Relaxed structures: Ta3In on amorphous ZrO2

The learned potential PET-MAD made the oxide and the electrode by melting and quenching. DFT then relaxed the atoms toward forces of 0.1 eV/Å.

A periodic stack of oxide and electrode (In15O84Ta45Zr42), relaxed in r2SCAN:
186
Lattice="10.5 0 0 0 10.5 0 0 0 26.9266" pbc="T T T"
Zr 7.615 1.406 0.215
O 10.144 5.002 0.282
Zr 3.668 10.233 0.284
Zr 3.231 3.042 0.53
O 6.846 10.025 0.637
O 6.817 3.328 0.883
O 5.356 6.276 0.869
Zr 9.262 6.597 0.924
O 1.815 9.853 1.13
O 1.408 2.287 1.188
O 4.457 8.571 1.159
O 9.312 2.322 1.346
O 1.855 7.136 1.594
O 4.196 1.276 1.661
O 7.564 7.832 1.654
O 9.928 10.139 1.801
O 3.559 4.503 1.909
Zr 3.728 6.862 2.143
O 8.226 5.251 2.296
O 7.295 1.245 2.441
Zr 7.973 9.621 2.425
Zr 0.358 1.525 2.693
Zr 1.049 8.608 2.744
Zr 7.784 3.276 2.769
O 9.809 7.399 2.861
Zr 5.274 0.968 3.432
O 3.005 8.414 3.471
O 6.22 9.692 3.57
O 5.689 3.036 3.691
O 9.628 2.804 3.755
O 2.032 2.614 3.854
Zr 3.524 4.161 3.889
O 0.978 10.462 3.904
O 4.737 5.962 3.956
O 2.154 5.587 4.103
Zr 8.443 6.276 4.055
O 8.771 9.758 4.396
O 3.686 0.566 4.691
O 7.74 4.288 4.662
O 7.154 7.435 5.065
O 9.913 5.661 5.232
O 0.889 8.232 5.216
O 6.375 1.102 5.402
Zr 3.012 9.139 5.355
Zr 6.988 9.641 5.565
Zr 2.313 1.875 5.717
O 4.01 3.17 5.691
Zr 9.789 3.532 5.67
Zr 10.396 10.073 5.749
O 0.166 1.627 5.842
Zr 6.238 3.15 5.821
Zr 1.383 6.109 5.814
Zr 5.218 6.809 5.754
O 5.01 8.873 5.751
O 3.197 7.108 6.125
O 1.227 4.052 6.212
O 1.912 10.419 6.509
O 5.97 5.079 6.631
O 8.169 2.895 6.743
O 8.624 9.984 6.908
In 5.879 8.236 8.506
Ta 6.1 5.217 8.636
Ta 8.292 2.576 8.71
Ta 8.017 10.448 8.746
In 9.014 5.995 8.762
In 3.42 4.997 9.273
In 1.207 7.138 9.287
In 2.534 2.395 9.626
Ta 5.788 2.52 9.71
Ta 10.432 3.628 10.141
Ta 10.448 0.835 10.245
Ta 3.172 10.28 10.227
Ta 9.271 8.912 10.465
Ta 3.89 7.463 10.738
Ta 7.12 6.944 10.81
Ta 7.723 4.25 10.918
Ta 5.975 9.668 11.001
Ta 7.845 1.243 11.415
Ta 9.975 6.158 11.644
Ta 1.869 4.696 11.759
Ta 1.252 8.659 11.806
Ta 5.114 5.055 11.907
Ta 4.54 1.669 11.952
Ta 1.804 1.46 12.573
Ta 9.562 3.057 12.745
Ta 3.651 9.553 12.768
Ta 8.198 8.615 12.907
Ta 10.018 0.052 13.013
Ta 5.626 7.576 13.062
Ta 6.488 3.155 13.397
Ta 7.886 5.739 13.428
Ta 2.894 6.729 13.45
Ta 3.423 3.765 13.861
Ta 6.093 10.312 13.894
Ta 10.422 7.339 14.338
Ta 0.603 4.68 14.466
Ta 8.118 1.351 14.572
Ta 1.589 9.537 14.656
Ta 3.711 0.945 14.957
Ta 5.343 5.482 15.004
Ta 0.364 1.929 15.139
Ta 7.295 7.802 15.437
Ta 4.238 8.473 15.357
Ta 8.393 3.949 15.502
Ta 9.441 9.693 15.811
Ta 5.757 2.697 16.129
Ta 2.456 5.994 16.175
Ta 2.792 3.104 16.381
Ta 9.318 6.316 16.64
Ta 6.022 10.299 16.689
In 8.376 1.52 17.408
In 0.279 4.018 17.374
In 0.914 8.16 17.394
In 1.291 0.666 17.474
In 5.335 7.187 17.674
In 7.185 4.783 17.98
In 8.047 8.656 18.1
In 3.522 9.329 18.164
In 4.336 1.567 18.343
In 4.226 4.633 18.285
O 7.756 8.545 20.244
O 1.544 3.241 20.401
O 3.312 5.121 20.432
O 9.657 6.032 20.436
O 3.842 9.003 20.483
O 8.64 1.596 20.709
O 4.94 2.202 20.886
Zr 0.905 5.2 20.9
Zr 3.909 7.02 20.986
O 10.473 10.235 21.049
Zr 0.234 1.966 21.228
Zr 8.015 6.714 21.218
O 1.628 7.236 21.304
Zr 6.959 2.6 21.444
O 5.891 6.598 21.362
Zr 8.385 10.065 21.395
Zr 4.348 0.074 21.674
O 6.488 0.411 21.829
O 2.631 1.328 21.788
Zr 3.305 3.305 21.764
O 7.523 4.54 21.767
O 10.065 3.785 21.908
Zr 0.811 8.829 22.242
O 9.267 8.171 22.288
O 1.922 4.811 22.604
O 5.068 3.884 22.849
O 3.893 6.656 22.933
O 5.155 8.984 23.012
O 2.593 9.543 23.01
O 0.459 1.291 23.102
O 7.967 2.453 23.22
O 7.781 6.442 23.334
Zr 5.765 5.825 23.354
O 8.339 10.31 23.449
O 4.536 0.899 23.633
Zr 8.731 4.405 23.569
O 2.951 2.923 23.872
Zr 2.324 0.955 24.147
O 10.119 6.015 24.153
Zr 6.316 10.147 24.155
O 0.165 9.095 24.265
Zr 9.374 1.353 24.437
O 10.41 3.546 24.542
Zr 1.462 5.058 24.53
Zr 9.08 7.8 24.499
Zr 3.652 8.118 24.467
Zr 4.995 2.72 24.624
O 6.729 4.384 24.686
O 2.26 6.824 25.009
O 5.282 6.792 25.123
O 7.324 8.629 25.134
O 6.394 1.369 25.407
O 0.753 1.223 25.6
O 2.417 9.692 25.577
O 4.928 9.377 25.689
O 8.643 2.688 25.838
O 3.567 1.531 25.993
O 9.045 0.187 26.115
O 4.606 3.938 26.174
O 1.92 3.99 26.242
O 7.761 6.395 26.429
Zr 0.431 9.784 26.447
O 9.944 8.001 26.518
Zr 0.011 3.158 26.707
Zr 6.338 4.934 26.689
Zr 6.239 8.067 26.883

A periodic stack of oxide and electrode (In15O84Ta45Zr42), relaxed in r2SCAN:
186
Lattice="10.5 0 0 0 10.5 0 0 0 26.3973" pbc="T T T"
O 9.085 4.264 0.003
Zr 7.806 2.588 0.125
Zr 2.27 5.578 0.062
Zr 6.641 6.397 0.113
O 3.713 3.266 0.157
Zr 1.991 2.058 0.291
O 4.742 6.936 0.537
O 3.398 0.627 0.685
O 5.913 1.856 0.699
O 8.199 0.59 0.843
O 6.535 4.359 0.923
O 2.362 7.555 1.031
O 6.995 8.65 1.045
O 8.44 6.515 1.332
O 9.669 9.11 1.594
Zr 6.027 0.003 1.651
Zr 4.995 3.435 1.795
O 0.768 5.493 1.899
Zr 10.072 0.769 1.963
O 0.997 2.369 1.981
Zr 9.327 4.812 2.025
O 8.753 2.67 2.145
O 3.367 5.042 2.06
O 4.361 9.208 2.188
Zr 0.842 8.015 2.382
Zr 4.162 7.043 2.625
O 1.397 10.005 2.568
O 6.24 6.714 2.742
Zr 7.893 8.023 2.775
O 5.111 1.441 2.968
O 7.268 10.006 3.214
Zr 1.812 4.017 3.318
Zr 3.18 0.246 3.482
O 5.372 4.101 3.655
O 7.96 4.686 3.731
O 9.73 7.481 3.679
O 2.364 7.653 3.679
O 3.021 2.327 3.764
O 10.364 3.983 3.814
O 9.899 1.05 3.963
Zr 8.793 2.818 4.356
O 4.542 6.619 4.61
Zr 6.452 5.743 4.72
O 7.247 7.961 4.815
O 4.738 10.112 4.812
Zr 5.077 2.517 4.92
O 2.334 4.897 4.922
O 7.008 1.711 5.035
Zr 6.865 10.044 5.26
O 2.068 10.476 5.27
Zr 2.591 6.756 5.589
Zr 9.294 7.596 5.782
O 8.999 9.713 5.762
Zr 0.126 0.465 5.909
O 0.715 7.371 5.978
O 9.803 2.382 6.143
O 5.713 4.316 6.126
O 8.133 6.01 6.182
O 4.071 1.732 6.435
Zr 3.788 10.2 6.764
O 3.531 8.078 6.876
O 6.019 10.19 7.118
Ta 5.023 4.808 7.929
In 2.057 4.585 7.985
Ta 10.018 2.989 8.053
In 8.241 5.712 8.391
In 1.33 0.68 8.68
Ta 3.664 7.183 8.699
In 4.168 2.107 8.788
Ta 7.013 2.974 8.814
In 9.041 8.794 9.013
Ta 6.307 0.097 9.063
Ta 9.025 1.175 9.823
Ta 3.73 9.724 9.947
Ta 6.286 8.141 10.05
Ta 1.305 8.279 10.058
Ta 0.974 5.663 10.422
Ta 3.708 4.359 10.451
Ta 6.197 5.415 10.511
Ta 8.862 3.994 10.584
Ta 0.916 2.819 10.777
Ta 8.851 6.749 11.223
Ta 6.48 2.447 11.43
Ta 3.347 1.501 11.504
Ta 0.716 10.496 11.475
Ta 3.571 7.031 11.568
Ta 8.456 9.523 11.907
In 5.568 10.229 12.291
Ta 9.134 1.831 12.614
Ta 6.233 7.462 12.673
Ta 2.378 4.687 12.834
Ta 1.002 7.452 12.822
Ta 10.273 4.521 12.995
Ta 4.989 4.471 13.107
Ta 7.621 4.924 13.056
Ta 2.704 9.699 13.3
Ta 1.382 1.937 13.47
Ta 8.996 7.379 13.953
Ta 4.208 1.678 14.147
Ta 10.28 10.05 14.164
In 6.941 2.462 14.375
Ta 3.568 6.778 14.447
Ta 7.413 10.019 14.696
Ta 0.763 5.831 15.2
Ta 6.395 7.123 15.245
Ta 9.909 2.517 15.292
Ta 4.65 9.46 15.353
Ta 2.561 3.615 15.461
Ta 2.139 0.599 15.815
Ta 1.4 8.398 15.795
Ta 5.189 4.633 15.86
In 8.415 5.133 16.005
Ta 8.691 8.133 16.457
In 9.824 0.132 17.02
In 4.75 1.615 17.032
In 7.642 2.274 17.195
In 2.902 6.042 17.225
Ta 6.66 9.645 17.515
In 0.512 3.844 17.619
Ta 5.492 7.126 17.738
In 3.324 9.269 18.064
In 10.45 6.761 18.157
O 7.275 3.226 19.405
O 7.121 10.106 19.502
O 5.515 6.64 19.634
Zr 6.449 1.462 20.12
O 2.832 5.065 20.178
Zr 4.744 4.756 20.294
O 0.98 7.209 20.285
O 4.725 2.743 20.39
Zr 5.756 8.636 20.526
O 0.309 10.175 20.497
O 0.048 3.271 20.631
O 7.756 7.949 20.595
O 4.891 0.11 20.753
Zr 0.948 5.213 20.795
Zr 8.505 3.686 20.889
O 9.303 5.551 20.963
Zr 1.912 8.809 21.009
O 8.572 1.444 21.055
Zr 8.876 9.631 21.085
O 3.85 8.154 21.373
Zr 0.614 1.529 21.573
O 6.812 4.936 21.565
O 2.42 2.651 21.829
Zr 4.053 1.394 22.049
O 6.33 2.099 22.138
Zr 8.004 6.651 22.126
O 2.135 0.134 22.305
O 4.415 5.106 22.327
O 7.199 9.985 22.288
O 9.526 8.124 22.365
O 6.037 7.572 22.557
O 9.874 0.34 22.887
O 0.993 5.036 22.877
O 1.906 7.674 22.86
O 8.376 3.476 22.98
Zr 3.881 6.95 23.085
Zr 7.989 1.354 23.285
Zr 6.086 4.028 23.344
O 0.543 2.488 23.473
O 4.857 0.312 23.648
O 4.332 2.921 23.662
Zr 2.38 3.651 23.688
O 9.152 5.905 23.78
Zr 0.213 7.248 23.918
Zr 6.167 9.174 23.989
Zr 0.941 0.177 24.393
Zr 9.87 4.038 24.477
O 3.109 5.533 24.616
O 4.464 8.106 24.592
O 2.565 1.594 24.709
O 6.364 5.38 24.729
O 7.663 10.429 24.735
O 6.538 2.467 24.764
O 10.171 8.975 24.906
O 9.036 2.182 24.997
O 7.406 7.862 25.117
O 2.228 9.392 25.146
Zr 4.696 1.509 25.33
O 1.287 3.812 25.603
O 0.66 6.365 25.631
O 5.4 10.056 26.004
Zr 8.569 9.279 26.114
O 0.417 0.767 26.331
Zr 3.654 8.933 26.37

A periodic stack of oxide and electrode (In15O84Ta45Zr42), relaxed in r2SCAN:
186
Lattice="10.5 0 0 0 10.5 0 0 0 26.8522" pbc="T T T"
Zr 8.828 9.055 0.288
O 2.606 0.589 0.438
Zr 6.898 5.776 0.449
Zr 3.699 7.387 0.391
Zr 9.853 4.198 0.5
O 4.872 9.123 0.572
O 8.528 2.428 0.704
O 1.086 2.853 0.7
O 1.982 8.301 0.971
O 0.022 0.038 1.086
Zr 6.439 2.373 1.114
O 0.734 5.368 1.187
O 7.363 7.841 1.192
O 5.121 6.292 1.348
O 9.879 7.942 1.629
O 3.144 4.112 1.66
O 8.47 5.438 1.849
O 7.936 10.28 1.79
O 5.244 0.942 1.938
O 6.239 4.226 1.87
Zr 1.945 10.01 2.119
Zr 6.043 9.437 2.306
Zr 9.416 1.29 2.419
Zr 1.077 6.903 2.418
O 9.878 3.352 2.669
O 3.265 6.964 2.682
Zr 1.555 3.344 2.83
Zr 4.342 5.098 2.949
O 1.164 1.24 3.091
O 7.454 2.135 3.086
Zr 8.457 7.371 3.103
O 3.903 9.684 3.2
Zr 7.829 4.195 3.395
O 1.736 5.18 3.637
O 6.443 7.957 3.635
O 1.499 8.782 3.642
O 3.68 3.014 3.822
O 10.29 6.827 3.948
Zr 4.363 1.123 4.184
O 5.913 4.581 4.235
O 6.272 10.482 4.265
O 9.44 1.004 4.436
O 8.106 5.839 4.476
Zr 3.328 7.933 4.573
O 8.728 8.732 4.618
O 3.843 5.769 4.945
O 1.111 3.14 5.037
Zr 7.533 1.473 5.159
O 2.796 0.618 5.268
Zr 0.877 1.135 5.401
O 8.117 3.389 5.405
O 5.524 2.118 5.616
Zr 6.819 8.811 5.636
Zr 1.763 5.059 5.672
O 1.813 7.251 5.773
Zr 10.276 7.871 5.786
O 4.82 8.441 5.804
Zr 4.964 4.079 5.915
O 0.195 9.83 6.306
Zr 8.176 5.172 6.498
O 10.385 5.573 6.472
O 7.514 0.083 6.604
O 8.036 7.267 6.573
O 3.171 4.151 6.838
O 6.234 4.95 7.237
Ta 10.091 10.052 8.238
In 5.067 8.397 8.357
Ta 10.079 5.383 8.51
Ta 8.328 7.66 8.532
In 2.504 9.629 8.457
Ta 7.353 10.157 8.552
In 4.638 0.922 8.855
In 3.406 4.316 8.986
Ta 0.523 2.31 9.067
Ta 6.424 5.169 9.361
Ta 0.628 7.695 9.763
Ta 8.808 1.134 10.34
Ta 8.569 3.696 10.28
Ta 5.932 2.763 10.633
Ta 3.267 7.546 10.579
Ta 1.147 4.794 10.673
Ta 6.189 7.571 10.834
Ta 1.073 10.474 10.782
Ta 2.907 2.219 10.969
Ta 9.132 9.044 11.01
In 8.872 6.314 11.051
In 6.693 10.395 11.528
Ta 4.139 4.964 11.607
Ta 0.093 2.402 11.872
Ta 3.984 10.193 11.875
Ta 6.672 5 12.615
Ta 1.956 6.339 12.847
Ta 7.914 2.36 12.903
Ta 1.798 8.927 12.907
Ta 9.643 4.781 13.224
Ta 4.625 7.624 13.175
Ta 2.042 3.728 13.256
Ta 7.634 7.722 13.33
Ta 1.93 1.026 13.407
Ta 4.686 2.386 13.364
Ta 9.52 10.44 13.403
Ta 10.334 7.666 14.198
In 6.528 10.298 14.299
Ta 4.246 5.022 14.621
Ta 10.329 2.467 14.733
Ta 3.777 10.155 14.865
Ta 7.19 3.679 15.136
Ta 1.053 5.215 15.393
Ta 2.641 7.59 15.356
Ta 8.556 6 15.567
Ta 5.968 7.23 15.611
Ta 0.888 10.004 15.608
Ta 2.655 2.618 15.681
Ta 8.56 8.88 16.019
Ta 8.285 1.208 16.098
Ta 5.298 1.98 16.079
Ta 0.401 7.337 17.045
In 9.62 3.772 17.173
In 5.98 9.827 17.159
In 5.794 4.845 17.359
In 2.978 5.366 17.46
In 2.831 0.347 17.62
In 10.085 10.223 18.129
In 7.982 7.045 18.243
In 7.075 2.463 18.419
O 4.35 9.693 20.021
O 1.827 7.769 20.075
O 0.517 4.781 20.224
O 10.328 10.101 20.257
O 2.982 2.804 20.354
O 7.81 5.791 20.37
Zr 2.491 4.639 20.543
Zr 3.322 0.875 20.638
O 5.871 7.82 20.599
O 4.054 5.99 20.806
Zr 3.618 7.969 20.946
O 7.612 0.492 21.011
O 8.598 2.926 21.223
Zr 9.368 4.899 21.238
Zr 6.09 9.709 21.295
Zr 0.514 8.423 21.423
Zr 6.164 6.04 21.527
Zr 9.623 0.976 21.585
O 5.12 1.113 21.639
O 2.261 10.087 21.797
Zr 6.797 2.317 22.009
O 5.851 4.116 22.038
O 9.937 6.868 22.154
O 0.615 2.114 22.283
O 2.251 4.661 22.61
O 4.55 8.963 22.608
O 10.083 9.754 22.726
O 2.166 7.711 22.784
O 7.061 8.925 22.982
O 9.615 4.382 23.202
O 7.481 5.949 23.348
O 4.941 6.466 23.304
O 8.344 1.147 23.414
Zr 0.89 3.499 23.667
Zr 2.801 9.506 23.759
O 6.628 2.803 23.978
Zr 8.629 9.633 24.113
Zr 2.888 6.073 24.172
Zr 5.969 4.738 24.313
Zr 9.494 6.222 24.28
Zr 5.664 8.255 24.442
O 0.918 5.527 24.641
O 4.027 4.383 24.686
O 4.505 10.221 24.767
O 1.447 10.385 24.865
O 2.021 2.549 25.119
O 3.536 7.92 25.08
O 9.599 8.123 25.125
Zr 8.026 2.126 25.318
O 9.992 2.889 25.445
O 7.209 9.009 25.565
O 5.928 6.528 25.664
O 9.214 0.31 25.767
O 8.878 5.573 26.109
Zr 0.74 1.159 26.193
O 6.87 3.965 26.163
O 6.565 1.111 26.325
O 2.911 5.794 26.322
Zr 2.985 3.728 26.516
Zr 4.519 0.509 26.581
O 4.556 2.573 26.828
